Relaxed crystal structures

Th2N2Te (I4/mmm), relaxed in HSEsol:
{"group": "I4/mmm", "cell": {"a": 4.061, "c": 12.966}, "sites": [["Th", "4e", 0, 0, 0.337], ["N", "4d", 0, 0.5, 0.25], ["Te", "2a", 0, 0, 0]]}

Th2N2Po (I4/mmm), relaxed in HSEsol:
{"group": "I4/mmm", "cell": {"a": 4.091, "c": 13.164}, "sites": [["Th", "4e", 0, 0, 0.3347], ["N", "4d", 0, 0.5, 0.25], ["Po", "2a", 0, 0, 0]]}

Th2N2Po (I4/mmm), relaxed in r2SCAN:
{"group": "I4/mmm", "cell": {"a": 4.138, "c": 13.363}, "sites": [["Th", "4e", 0, 0, 0.3342], ["N", "4d", 0, 0.5, 0.25], ["Po", "2a", 0, 0, 0]]}

Zr2N2Po (P21/c), relaxed in r2SCAN:
{"group": "P2_1/c", "cell": {"a": 7.431, "b": 4.008, "c": 13.339, "beta": 105.96}, "sites": [["Zr", "4e", 0.0909, 0.2367, 0.1783], ["Zr", "4e", 0.4117, 0.7366, 0.3214], ["N", "4e", 0.1189, 0.7367, 0.2414], ["N", "4e", 0.378, 0.237, 0.2601], ["Po", "4e", 0.2593, 0.7462, 0.0176]]}
